Relaxed structures: Im-3m Li(111) on Fm-3m Co(111)

1 cell of Li(111) on 4 of Co(111), with [01-1] along [10-1]; the film is strained by +0.8% and +0.8% in the plane and −0.2% along its normal. The learned potential PET-MAD placed the film on the substrate, for up to three pairs of terminations. DFT then relaxed up to 6 Å on each side of the interface, with the rest of the substrate held and the rest of the film rigid, and the same atoms of each slab alone.

The interface (Co24Li12), relaxed in r2SCAN+rVV10:
36
Lattice="4.953 0 0 -2.4765 4.2894 0 0 0 35.84" pbc="T T F"
Co 1.238 0.715 6.822
Co 3.715 0.715 6.822
Co 0 2.86 6.822
Co 2.477 2.86 6.822
Co 0 1.43 8.844
Co 2.477 1.43 8.844
Co -1.238 3.575 8.844
Co 1.238 3.575 8.844
Co 0 0 10.866
Co 2.477 0 10.866
Co -1.238 2.145 10.866
Co 1.238 2.145 10.866
Co 1.241 0.714 12.879
Co 3.718 0.714 12.881
Co 0.003 2.858 12.88
Co 2.479 2.859 12.878
Co 0.005 1.429 14.902
Co 2.478 1.427 14.896
Co -1.233 3.575 14.893
Co 1.24 3.573 14.897
Co 2.469 0.004 16.922
Co 4.948 0 16.88
Co -1.234 2.143 16.878
Co 1.234 2.149 16.897
Li -0.014 1.38 18.963
Li 2.534 2.851 19.043
Li 0.096 4.285 19.429
Li 0.73 1.756 21.41
Li -1.768 3.176 21.892
Li 3.194 0.32 22.786
Li 0.723 1.753 24.143
Li -1.754 3.189 25.013
Li 3.196 0.333 26.14
Li 0.72 1.761 27.173
Li -1.762 3.196 27.825
Li 3.191 0.338 29.141

The strained slab of Im-3m Li(111) alone (Li12), relaxed in r2SCAN+rVV10:
12
Lattice="4.953 0 0 -2.4765 4.2894 0 0 0 25.6" pbc="T T F"
Li 0.729 1.763 7.25
Li -1.749 3.193 8.463
Li 3.203 0.333 9.156
Li 0.728 1.759 10.262
Li -1.751 3.187 11.323
Li 3.203 0.326 12.238
Li 0.725 1.753 13.315
Li -1.751 3.189 14.185
Li 3.199 0.332 15.311
Li 0.722 1.761 16.345
Li -1.759 3.196 16.997
Li 3.194 0.337 18.313
